Relaxed structures from a DFT study of a Si dangling bond (backed by two Si and one Ge, a model of the Pb1 centre) near the interface of SiO2 on Si0.75Ge0.25(001) strained to Si

They can include metastable forms and reference structures, such as a clean host or a free molecule. Learned potentials proposed many of the starting structures, and made any amorphous part.

A periodic cell (Ge20H5O69Si113, charge -1), relaxed in r2SCAN:
207
Lattice="10.8886 0 0 0 10.8886 0 0.5327 0.1803 30.2467" pbc="T T T"
O 2.823 8.186 0.144
O 8.335 2.699 0.241
Si 4.415 4.106 0.63
Si 1.667 7.09 0.592
Si 3.944 9.308 0.626
Si 1.291 1.272 0.705
Si 9.154 9.094 0.742
Si 7.257 1.555 0.757
Si 9.45 3.768 0.833
Si 7.463 7.368 0.754
Si 2.823 5.404 1.839
Si 5.59 8.193 1.936
Si 2.834 0.029 1.966
Si 5.691 2.76 2.049
Si 8.33 5.514 1.964
Si 0.106 8.192 1.963
Si 8.299 10.839 2.088
Si 0.054 2.596 2.173
Si 4.223 1.394 3.321
Si 1.511 4.06 3.312
Si 4.213 6.765 3.254
Si 1.479 9.544 3.341
Si 7.008 4.141 3.395
Si 9.71 6.796 3.373
Si 6.861 9.54 3.403
Si 9.62 1.266 3.515
Si 2.883 2.75 4.708
Ge 5.542 5.437 4.742
Si 2.88 8.161 4.65
Si 8.305 8.177 4.708
Si 8.32 2.745 4.777
Ge 0.151 5.4 4.756
Ge 0.132 10.812 4.839
Ge 5.517 10.901 4.785
Ge 1.546 6.824 6.128
Ge 6.954 6.83 6.144
Si 4.164 9.49 6.138
Ge 1.526 1.388 6.151
Ge 6.939 1.4 6.174
Si 9.674 4.048 6.176
Si 4.198 4.069 6.154
Si 9.618 9.468 6.189
Si 5.556 2.747 7.547
Si 2.878 5.437 7.542
Si 8.316 5.417 7.516
Si 11.013 8.144 7.53
Si 5.552 8.184 7.528
Si 2.852 10.863 7.529
Si 8.301 10.877 7.547
Si 0.134 2.718 7.562
Si 4.192 1.37 8.87
Si 9.644 1.361 8.921
Si 1.522 4.064 8.9
Si 6.961 4.072 8.894
Si 4.215 6.82 8.913
Si 9.662 6.778 8.878
Si 1.485 9.505 8.887
Si 6.925 9.525 8.897
Si 8.306 8.148 10.219
Si 2.894 2.731 10.273
Si 8.302 2.737 10.298
Ge 5.588 5.427 10.289
Ge 11.011 5.4 10.28
Si 2.857 8.192 10.278
Ge 11.003 10.849 10.299
Ge 5.53 10.9 10.271
Si 9.604 9.456 11.647
Ge 1.538 1.369 11.681
Ge 6.889 1.406 11.711
Si 4.237 4.058 11.695
Si 9.66 4.056 11.709
Ge 1.522 6.791 11.686
Ge 6.989 6.819 11.701
Si 4.171 9.559 11.689
Si 10.944 8.103 13.028
Si 5.564 8.222 13
Si 8.231 10.81 12.978
Si 11.039 2.708 13.051
Si 2.921 5.415 13.062
Si 8.343 5.424 13.111
Si 2.865 10.905 13.139
Si 5.545 2.777 13.182
Si 9.586 1.291 14.243
Si 1.427 9.445 14.332
Si 1.549 4.06 14.4
Si 4.276 6.867 14.37
Si 6.89 9.517 14.427
Si 7.013 4.1 14.526
Si 9.676 6.777 14.519
Si 4.172 1.42 14.582
Si 10.896 10.784 15.589
Si 8.48 2.697 15.745
Si 2.807 8.142 15.692
Ge 11.055 5.324 15.844
Ge 5.777 5.709 15.841
Si 8.287 8.207 15.804
Ge 5.598 10.921 15.898
Si 2.975 2.974 15.964
O 1.002 0.988 16.286
Si 7.328 1.192 17.122
Si 4.194 4.591 17.085
Si 1.788 6.55 17.09
Si 3.973 9.599 17.074
Si 9.423 9.765 17.094
Si 9.911 3.773 17.261
Si 0.667 2.124 17.427
O 2.21 2.707 17.441
Ge 6.954 7.153 17.497
O 3.033 5.623 17.639
O 8.361 10.904 17.645
H 3.037 10.529 17.771
O 6.781 2.01 18.432
O 5.003 3.99 18.369
O 1.101 7.222 18.412
O 9.991 8.979 18.425
Si 5.349 8.549 18.599
O 11.175 1.202 18.734
Si 6.304 3.395 19.113
O 7.52 4.462 19.228
O 9.601 6.439 19.233
Si 10.643 7.684 19.161
Si 8.032 6.003 19.379
O 5.931 9.84 19.465
O 4.758 7.52 19.752
Si 10.888 1.249 20.309
O 5.814 3.066 20.608
O 9.3 1.176 20.7
O 11.078 8.156 20.652
O 0.626 2.615 20.879
O 4.617 0.756 21.043
O 7.75 6.347 20.97
Si 5.629 10.39 20.96
O 0.682 10.806 20.965
O 3.224 2.945 21.248
Si 4.563 7.65 21.355
Si 4.683 2.318 21.466
O 1.576 4.968 21.609
Si 10.934 9.458 21.594
O 7.021 10.887 21.592
O 3.034 7.263 21.712
Si 8.583 0.248 21.825
Si 1.743 3.344 21.77
O 4.939 9.171 21.79
O 9.348 9.709 21.85
O 5.505 6.639 22.188
Si 7.011 6.099 22.387
Si 2.314 6.071 22.529
O 6.991 4.536 22.847
O 5.182 2.523 23.002
O 0.778 9.184 23.006
O 8.742 0.958 23.267
O 1.467 2.845 23.284
O 3.449 5.241 23.337
O 1.322 6.695 23.638
O 7.679 6.949 23.603
Si 6.196 3.495 23.811
H 1.953 3.242 24.013
Si 0.649 8.066 24.159
O 10.001 7.752 24.462
Si 8.088 1.205 24.711
O 7.197 2.555 24.666
O 5.342 4.372 24.877
Si 3.917 5.119 24.865
Si 8.572 7.213 24.921
O 7.188 10.796 25.14
O 2.755 4.203 25.542
O 4.038 6.576 25.544
O 1.341 8.598 25.505
O 9.315 1.439 25.743
O 8.736 5.813 25.739
O 7.948 8.356 25.901
O 5.432 8.832 25.944
Si 6.881 9.553 26.142
H 2.811 10.587 26.052
O 0.757 2.689 26.384
Si 4.534 7.662 26.639
Si 2.13 9.43 26.642
Si 2.034 3.567 26.838
Si 10.152 2.236 26.863
O 9.357 3.612 27.213
Si 8.97 5.191 27.214
O 3.239 8.402 27.273
O 3.113 2.618 27.574
O 5.287 4.152 27.642
O 6.927 10.182 27.643
O 1.627 4.787 27.808
O 5.391 6.834 27.75
O 1.084 9.962 27.761
O 10.18 6.032 27.924
O 5.37 1.445 27.96
O 7.598 5.367 28.044
O 10.344 1.191 28.095
Si 4.569 2.82 28.243
Si 6.016 5.448 28.318
Si 6.157 0.234 28.712
Si 0.58 5.535 28.782
Si 11.023 10.772 28.79
O 9.92 9.75 29.408
O 1.382 6.739 29.503
O 5.107 10.197 29.529
H 7.715 7.316 29.565
O 7.225 0.941 29.69
O 4.429 3.115 29.831
O 10.921 4.457 29.844
O 5.765 5.366 29.924
H 2.353 2.407 29.976
O 0.974 0.347 30.085

A periodic cell (Ge20H5O69Si113, net moment 1 μB), relaxed in r2SCAN:
207
Lattice="10.8886 0 0 0 10.8886 0 0.5327 0.1803 30.2467" pbc="T T T"
O 8.323 2.7 0.244
O 2.813 8.188 0.15
Si 4.404 4.102 0.633
Si 1.656 7.091 0.591
Si 3.934 9.31 0.625
Si 1.282 1.271 0.706
Si 9.142 9.094 0.743
Si 7.248 1.554 0.758
Si 9.439 3.771 0.83
Si 7.451 7.37 0.755
Si 2.812 5.405 1.84
Si 5.579 8.195 1.937
Si 2.826 0.032 1.967
Si 8.319 5.516 1.962
Si 0.095 8.193 1.962
Si 5.681 2.758 2.05
Si 8.29 10.841 2.091
Si 0.045 2.6 2.171
Si 4.213 1.395 3.323
Si 1.499 4.063 3.312
Si 4.201 6.767 3.253
Si 1.468 9.546 3.338
Si 6.997 4.142 3.392
Si 9.698 6.798 3.371
Si 6.849 9.543 3.404
Si 9.611 1.271 3.514
Si 2.868 8.165 4.648
Si 2.873 2.753 4.706
Ge 5.531 5.439 4.738
Si 8.294 8.18 4.705
Si 8.308 2.749 4.775
Ge 0.138 5.403 4.755
Ge 0.121 10.814 4.835
Ge 5.506 10.903 4.785
Ge 1.515 1.39 6.146
Ge 1.533 6.828 6.124
Ge 6.941 6.833 6.14
Si 4.15 9.493 6.136
Ge 6.927 1.403 6.171
Si 4.187 4.072 6.152
Si 9.659 4.053 6.174
Si 9.606 9.471 6.185
Si 5.543 2.751 7.545
Si 2.865 5.441 7.536
Si 8.299 5.422 7.516
Si 11 8.147 7.526
Si 5.539 8.187 7.524
Si 2.839 10.867 7.526
Si 8.289 10.88 7.542
Si 11.01 2.721 7.555
Si 4.178 1.375 8.867
Si 9.631 1.365 8.914
Si 1.508 4.066 8.891
Si 6.943 4.077 8.896
Si 4.199 6.825 8.907
Si 9.647 6.785 8.876
Si 1.472 9.509 8.884
Si 6.911 9.529 8.89
Si 8.291 8.156 10.214
Si 2.874 2.733 10.266
Si 8.291 2.74 10.292
Ge 5.566 5.431 10.288
Ge 10.998 5.401 10.271
Si 2.844 8.196 10.273
Ge 5.518 10.905 10.264
Ge 10.99 10.857 10.292
Si 9.589 9.47 11.64
Ge 1.525 1.369 11.681
Ge 6.876 1.411 11.703
Si 4.206 4.063 11.691
Si 9.65 4.058 11.701
Ge 1.506 6.793 11.676
Ge 6.973 6.825 11.691
Si 4.158 9.565 11.68
Si 10.934 8.114 13.011
Si 5.55 8.229 12.988
Si 8.212 10.816 12.98
Si 11.028 2.714 13.053
Si 2.898 5.427 13.069
Si 8.331 5.426 13.092
Si 2.853 10.905 13.136
Si 5.516 2.776 13.162
Si 9.595 1.279 14.247
Si 1.417 9.441 14.328
Si 1.542 4.049 14.419
Si 4.262 6.881 14.363
Si 6.872 9.517 14.422
Si 6.965 4.126 14.49
Si 9.642 6.803 14.489
Si 4.164 1.419 14.577
Si 10.888 10.762 15.598
Si 8.357 2.65 15.696
Si 2.809 8.156 15.697
Ge 11.081 5.427 15.821
Ge 5.763 5.731 15.828
Si 8.264 8.208 15.799
Ge 5.574 10.907 15.895
Si 2.996 2.973 15.974
O 1.015 0.944 16.314
Si 10.014 3.665 16.964
Si 7.293 1.143 17.143
Si 4.215 4.596 17.087
Si 1.826 6.575 17.124
Si 3.967 9.598 17.096
Si 9.414 9.741 17.094
Si 0.741 2.054 17.47
O 2.25 2.674 17.467
Ge 6.946 7.149 17.497
O 8.365 10.891 17.646
O 3.041 5.609 17.654
H 3.035 10.524 17.8
O 5.059 3.999 18.348
O 1.124 7.225 18.44
O 9.984 8.944 18.415
O 6.782 1.974 18.452
Si 5.357 8.55 18.612
O 11.16 1.215 18.771
Si 6.353 3.393 19.097
O 7.632 4.41 19.105
O 9.623 6.383 19.176
Si 10.64 7.66 19.165
Si 8.045 5.978 19.356
O 5.955 9.845 19.454
O 4.767 7.527 19.761
Si 10.912 1.241 20.363
O 5.877 3.132 20.605
O 9.326 1.193 20.742
O 11.035 8.127 20.662
O 0.686 2.603 20.892
O 7.751 6.276 20.94
Si 5.643 10.418 20.944
O 4.661 0.809 20.982
O 0.691 10.773 20.964
O 3.279 2.995 21.213
Si 4.734 2.361 21.446
Si 4.574 7.676 21.368
O 1.595 4.971 21.633
Si 10.925 9.434 21.608
O 7.033 10.903 21.584
O 3.051 7.27 21.724
Si 1.801 3.351 21.781
O 4.924 9.213 21.768
Si 8.591 0.253 21.852
O 9.343 9.708 21.856
O 5.546 6.692 22.194
Si 7.035 6.103 22.391
Si 2.338 6.077 22.552
O 6.993 4.552 22.873
O 5.215 2.531 22.986
O 0.777 9.163 23.008
O 8.746 0.951 23.292
O 1.558 2.812 23.282
O 3.485 5.252 23.344
O 7.751 6.962 23.566
O 1.348 6.696 23.661
Si 6.207 3.499 23.831
H 2.003 3.225 24.029
Si 0.674 8.066 24.186
O 10.036 7.747 24.521
Si 8.086 1.2 24.737
O 7.207 2.557 24.679
O 5.34 4.356 24.898
Si 3.921 5.115 24.884
Si 8.589 7.213 24.928
O 7.175 10.796 25.147
O 2.745 4.2 25.536
O 1.39 8.631 25.501
O 4.038 6.567 25.569
O 8.714 5.806 25.739
O 9.311 1.425 25.767
O 7.94 8.355 25.888
O 5.425 8.826 25.95
Si 6.873 9.549 26.146
H 2.845 10.609 26.114
O 0.753 2.686 26.384
Si 4.535 7.659 26.66
Si 2.151 9.444 26.671
Si 2.03 3.565 26.84
Si 10.152 2.234 26.877
O 9.354 3.61 27.216
Si 8.965 5.188 27.216
O 3.244 8.399 27.301
O 3.113 2.618 27.569
O 6.922 10.176 27.648
O 5.284 4.155 27.651
O 1.624 4.784 27.81
O 5.4 6.837 27.767
O 1.082 9.957 27.775
O 10.179 6.034 27.912
O 5.37 1.447 27.964
O 10.352 1.197 28.114
O 7.601 5.361 28.058
Si 4.565 2.82 28.246
Si 6.019 5.446 28.331
Si 6.151 0.232 28.714
Si 0.574 5.536 28.778
Si 11.019 10.768 28.801
O 9.908 9.749 29.411
O 1.375 6.739 29.502
O 5.097 10.197 29.531
H 7.7 7.32 29.566
O 7.22 0.934 29.696
O 4.415 3.114 29.834
O 10.907 4.463 29.842
O 5.764 5.361 29.937
H 2.335 2.4 29.965
O 0.964 0.332 30.107

A periodic cell (Ge20H5O69Si113, charge +1), relaxed in r2SCAN:
207
Lattice="10.8886 0 0 0 10.8886 0 0.5327 0.1803 30.2467" pbc="T T T"
O 8.316 2.701 0.247
O 2.807 8.189 0.157
Si 4.4 4.098 0.632
Si 1.651 7.091 0.59
Si 3.928 9.312 0.625
Si 1.277 1.268 0.704
Si 9.135 9.094 0.743
Si 7.243 1.554 0.757
Si 9.435 3.771 0.826
Si 7.445 7.369 0.754
Si 2.808 5.404 1.839
Si 5.574 8.195 1.937
Si 2.82 0.033 1.968
Si 8.312 5.515 1.96
Si 0.088 8.193 1.961
Si 5.675 2.755 2.052
Si 8.284 10.841 2.092
Si 0.04 2.599 2.169
Si 4.205 1.395 3.323
Si 1.491 4.064 3.311
Si 4.194 6.768 3.251
Si 1.461 9.546 3.336
Si 6.99 4.143 3.389
Si 9.689 6.799 3.368
Si 6.842 9.544 3.402
Si 9.605 1.272 3.512
Si 2.86 8.165 4.646
Si 2.865 2.754 4.704
Ge 5.524 5.44 4.735
Si 8.286 8.18 4.704
Si 8.301 2.75 4.772
Ge 0.127 5.403 4.752
Ge 0.114 10.813 4.833
Ge 5.497 10.903 4.785
Ge 1.506 1.39 6.143
Si 4.18 4.074 6.148
Ge 1.523 6.828 6.119
Ge 6.931 6.834 6.137
Si 4.142 9.494 6.134
Ge 6.919 1.405 6.167
Si 9.645 4.057 6.174
Si 9.598 9.472 6.182
Si 10.999 2.722 7.547
Si 5.536 2.752 7.542
Si 2.856 5.442 7.532
Si 8.283 5.425 7.52
Si 10.992 8.146 7.522
Si 5.53 8.187 7.521
Si 2.831 10.868 7.525
Si 8.279 10.881 7.537
Si 4.173 1.376 8.863
Si 9.621 1.369 8.906
Si 1.498 4.066 8.881
Si 6.926 4.078 8.902
Si 4.188 6.826 8.903
Si 9.636 6.788 8.875
Si 1.463 9.507 8.879
Si 6.902 9.53 8.885
Si 8.28 8.161 10.213
Si 2.862 2.734 10.259
Si 8.282 2.739 10.289
Ge 5.541 5.434 10.297
Ge 10.99 5.399 10.263
Si 2.837 8.197 10.27
Ge 5.51 10.903 10.261
Ge 10.978 10.858 10.281
Si 9.58 9.485 11.636
Ge 1.523 1.359 11.668
Ge 6.864 1.415 11.698
Si 4.171 4.061 11.701
Si 9.643 4.059 11.692
Ge 1.491 6.794 11.667
Ge 6.961 6.827 11.684
Si 4.152 9.565 11.676
Si 11.023 2.705 13.038
Si 10.928 8.126 12.995
Si 5.542 8.229 12.985
Si 8.194 10.821 12.988
Si 2.867 5.44 13.091
Si 8.322 5.423 13.078
Si 2.849 10.902 13.136
Si 5.495 2.774 13.152
Si 9.623 1.259 14.248
Si 1.42 9.428 14.323
Si 1.529 4.002 14.444
Si 4.259 6.882 14.369
Si 6.863 9.51 14.425
Si 6.937 4.138 14.463
Si 9.619 6.823 14.459
Si 4.164 1.413 14.575
Si 10.897 10.734 15.609
Si 8.294 2.631 15.668
Si 2.823 8.167 15.708
Ge 11.08 5.51 15.827
Ge 5.765 5.737 15.828
Si 8.252 8.201 15.802
Ge 5.569 10.9 15.898
Si 3.016 2.96 15.993
O 1.045 0.892 16.341
Si 10.116 3.587 16.663
Si 4.241 4.588 17.095
Si 3.977 9.6 17.12
Si 9.419 9.715 17.094
Si 7.291 1.106 17.165
Si 1.875 6.589 17.155
Si 0.783 2.012 17.48
O 2.275 2.648 17.491
Ge 6.955 7.135 17.508
O 8.378 10.871 17.649
O 3.06 5.591 17.669
H 3.046 10.523 17.829
O 5.103 3.988 18.337
O 9.998 8.918 18.404
O 6.803 1.954 18.46
O 1.141 7.21 18.457
Si 5.375 8.55 18.629
O 11.088 1.275 18.775
Si 6.393 3.384 19.099
O 7.696 4.377 19.056
O 9.644 6.356 19.163
Si 10.65 7.644 19.177
Si 8.067 5.952 19.356
O 5.976 9.85 19.453
O 4.78 7.527 19.767
Si 10.906 1.263 20.387
O 5.916 3.147 20.605
O 11.033 8.123 20.666
O 9.329 1.227 20.782
O 0.724 2.61 20.886
O 7.755 6.236 20.93
Si 5.652 10.432 20.943
O 0.686 10.773 20.929
O 4.679 0.831 20.953
O 3.311 3.027 21.187
Si 4.757 2.379 21.439
Si 4.584 7.686 21.379
O 1.608 4.98 21.64
Si 10.924 9.442 21.604
O 7.038 10.919 21.586
O 3.063 7.276 21.724
Si 1.837 3.364 21.781
O 4.924 9.23 21.758
O 9.343 9.718 21.838
Si 8.592 0.264 21.875
O 5.57 6.712 22.197
Si 7.05 6.101 22.399
Si 2.347 6.09 22.562
O 6.994 4.555 22.886
O 5.227 2.534 22.979
O 0.777 9.181 23
O 8.751 0.936 23.321
O 1.609 2.797 23.271
O 3.493 5.266 23.352
O 7.789 6.965 23.55
O 1.351 6.718 23.658
Si 6.208 3.499 23.844
H 2.024 3.216 24.033
Si 0.684 8.091 24.19
O 10.048 7.773 24.537
O 7.208 2.556 24.687
Si 8.079 1.194 24.761
O 5.335 4.351 24.906
Si 3.917 5.114 24.897
Si 8.603 7.222 24.93
O 7.157 10.797 25.157
O 2.736 4.193 25.531
O 1.415 8.665 25.487
O 4.031 6.561 25.588
O 8.724 5.813 25.736
O 9.3 1.418 25.793
O 7.931 8.355 25.881
O 5.415 8.821 25.958
Si 6.862 9.544 26.154
H 2.864 10.631 26.151
O 0.746 2.683 26.386
Si 4.526 7.658 26.675
Si 2.158 9.46 26.682
Si 2.022 3.563 26.84
Si 10.148 2.236 26.891
O 9.351 3.616 27.22
Si 8.963 5.194 27.217
O 3.236 8.401 27.315
O 3.108 2.619 27.572
O 5.278 4.158 27.656
O 6.916 10.169 27.656
O 1.618 4.786 27.806
O 5.391 6.84 27.785
O 1.07 9.961 27.775
O 10.174 6.04 27.918
O 5.368 1.449 27.964
O 10.352 1.209 28.135
O 7.595 5.369 28.052
Si 4.561 2.82 28.246
Si 6.015 5.448 28.335
Si 6.144 0.232 28.715
Si 0.57 5.537 28.776
Si 11.014 10.77 28.807
O 9.901 9.751 29.414
O 1.372 6.738 29.504
O 5.087 10.203 29.535
H 7.694 7.317 29.566
O 7.212 0.931 29.7
O 4.411 3.111 29.837
O 10.905 4.463 29.843
O 5.768 5.356 29.944
H 2.329 2.395 29.962
O 0.961 0.321 30.117

A periodic cell (Ge20H5O69Si113, charge +1), relaxed in HSE06:
207
Lattice="10.8886 0 0 0 10.8886 0 0.5327 0.1803 30.2467" pbc="T T T"
O 2.83 8.19 0.184
O 8.328 2.712 0.278
Si 4.424 4.117 0.641
Si 1.674 7.093 0.613
Si 1.297 1.267 0.719
Si 3.947 9.314 0.65
Si 7.257 1.562 0.777
Si 7.47 7.378 0.784
Si 9.16 9.106 0.762
Si 9.448 3.777 0.852
Si 2.835 5.416 1.859
Si 2.83 0.028 1.987
Si 8.329 5.521 1.985
Si 0.107 8.196 1.976
Si 5.594 8.2 1.956
Si 5.686 2.762 2.062
Si 8.301 10.848 2.107
Si 0.059 2.6 2.18
Si 4.217 1.401 3.331
Si 1.513 4.066 3.318
Si 4.214 6.777 3.269
Si 7.002 4.147 3.401
Si 9.707 6.806 3.383
Si 1.476 9.545 3.353
Si 6.861 9.549 3.415
Si 9.621 1.279 3.524
Si 2.881 2.759 4.712
Ge 5.539 5.443 4.747
Si 2.878 8.169 4.658
Si 8.304 8.186 4.711
Si 8.316 2.756 4.778
Ge 0.147 5.405 4.758
Ge 0.128 10.816 4.843
Ge 5.511 10.909 4.79
Ge 1.522 1.394 6.149
Ge 1.54 6.83 6.127
Ge 6.947 6.839 6.145
Si 4.156 9.499 6.141
Ge 6.934 1.41 6.172
Si 4.193 4.077 6.156
Si 9.66 4.061 6.178
Si 9.611 9.475 6.191
Si 11.011 2.726 7.548
Si 5.549 2.756 7.545
Si 2.871 5.444 7.536
Si 8.3 5.427 7.522
Si 11.005 8.149 7.524
Si 5.544 8.193 7.524
Si 2.847 10.871 7.53
Si 8.293 10.884 7.539
Si 4.188 1.381 8.864
Si 9.633 1.373 8.903
Si 1.511 4.067 8.88
Si 6.939 4.081 8.901
Si 4.2 6.832 8.902
Si 9.649 6.792 8.873
Si 1.476 9.509 8.877
Si 6.917 9.534 8.884
Si 8.293 8.165 10.206
Si 2.875 2.737 10.253
Si 8.294 2.741 10.283
Ge 5.553 5.437 10.291
Ge 11.003 5.402 10.256
Si 2.848 8.2 10.265
Ge 5.527 10.908 10.259
Ge 10.991 10.862 10.274
Si 9.59 9.488 11.627
Ge 1.538 1.36 11.661
Ge 6.882 1.419 11.7
Si 4.178 4.067 11.694
Si 9.654 4.061 11.682
Ge 1.501 6.797 11.664
Ge 6.972 6.832 11.675
Si 4.161 9.568 11.667
Si 11.033 2.706 13.019
Si 10.936 8.131 12.983
Si 5.547 8.232 12.971
Si 8.213 10.818 12.983
Si 5.502 2.78 13.141
Si 2.877 5.443 13.084
Si 8.331 5.424 13.062
Si 2.862 10.899 13.126
Si 9.644 1.265 14.24
Si 1.431 9.43 14.311
Si 1.526 4.005 14.432
Si 6.938 4.149 14.444
Si 9.614 6.835 14.438
Si 4.267 6.889 14.359
Si 6.866 9.513 14.409
Si 4.171 1.416 14.559
Si 8.289 2.629 15.628
Si 10.909 10.727 15.598
Si 2.836 8.174 15.698
Ge 11.09 5.541 15.799
Ge 5.776 5.749 15.817
Si 8.239 8.196 15.784
Ge 5.579 10.906 15.881
Si 3.022 2.962 15.967
O 1.067 0.819 16.398
Si 10.168 3.561 16.53
Si 7.306 1.111 17.145
Si 4.247 4.588 17.07
Si 1.891 6.593 17.142
Si 3.993 9.605 17.112
Si 9.413 9.707 17.056
Si 0.801 2.006 17.454
O 2.287 2.642 17.461
Ge 6.959 7.14 17.509
O 3.064 5.585 17.646
O 8.391 10.874 17.615
H 3.065 10.526 17.821
O 5.115 3.98 18.301
O 6.83 1.97 18.433
O 1.143 7.202 18.437
O 10.005 8.905 18.352
Si 5.383 8.561 18.629
O 11.049 1.399 18.782
O 7.694 4.389 19.05
Si 6.398 3.389 19.078
Si 10.655 7.649 19.15
O 9.65 6.363 19.155
Si 8.076 5.956 19.357
O 5.974 9.863 19.45
O 4.793 7.543 19.769
Si 10.894 1.314 20.393
O 5.905 3.147 20.576
O 11.038 8.157 20.625
O 9.324 1.27 20.803
O 4.676 0.838 20.949
O 0.72 2.635 20.931
O 7.775 6.235 20.931
Si 5.654 10.446 20.94
O 0.674 10.804 20.879
O 3.309 3.035 21.195
Si 4.756 2.386 21.427
Si 4.604 7.7 21.379
Si 10.924 9.473 21.561
O 7.039 10.936 21.576
O 1.62 4.996 21.668
O 3.088 7.282 21.723
Si 1.847 3.382 21.809
O 4.933 9.245 21.757
O 9.344 9.74 21.796
Si 8.591 0.279 21.872
O 5.602 6.74 22.195
Si 7.073 6.114 22.402
Si 2.36 6.115 22.574
O 6.992 4.571 22.887
O 5.24 2.545 22.959
O 0.774 9.216 22.958
O 8.751 0.912 23.332
O 1.637 2.814 23.297
O 3.498 5.295 23.373
O 1.364 6.77 23.649
O 7.824 6.964 23.553
Si 6.211 3.505 23.834
H 2.037 3.243 24.059
Si 0.694 8.146 24.166
O 10.064 7.825 24.532
O 7.214 2.561 24.665
Si 8.085 1.204 24.766
O 5.33 4.336 24.902
Si 3.928 5.122 24.91
Si 8.631 7.249 24.931
O 7.163 10.819 25.188
O 1.435 8.745 25.445
O 2.739 4.217 25.548
O 4.067 6.563 25.599
O 8.778 5.851 25.747
O 9.31 1.452 25.784
O 7.941 8.377 25.874
O 5.43 8.83 25.986
Si 6.873 9.559 26.173
H 2.895 10.664 26.19
O 0.762 2.693 26.404
Si 4.535 7.665 26.688
Si 2.17 9.487 26.677
Si 10.158 2.253 26.892
Si 2.035 3.576 26.856
O 9.37 3.637 27.221
Si 8.989 5.217 27.224
O 3.228 8.402 27.294
O 3.132 2.642 27.578
O 5.313 4.161 27.668
O 6.922 10.179 27.675
O 1.624 4.786 27.829
O 5.385 6.844 27.806
O 1.071 9.967 27.767
O 10.193 6.048 27.947
O 5.375 1.457 27.999
O 7.61 5.401 28.036
O 10.352 1.208 28.122
Si 4.579 2.836 28.262
Si 6.034 5.459 28.343
Si 6.158 0.241 28.74
Si 0.586 5.54 28.804
Si 11.025 10.78 28.804
O 9.926 9.763 29.436
O 1.398 6.73 29.533
H 7.724 7.318 29.598
O 5.111 10.211 29.567
O 7.226 0.942 29.72
O 4.416 3.144 29.845
O 10.916 4.474 29.872
H 2.384 2.398 30.003
O 5.802 5.361 29.952
O 0.984 0.348 30.098
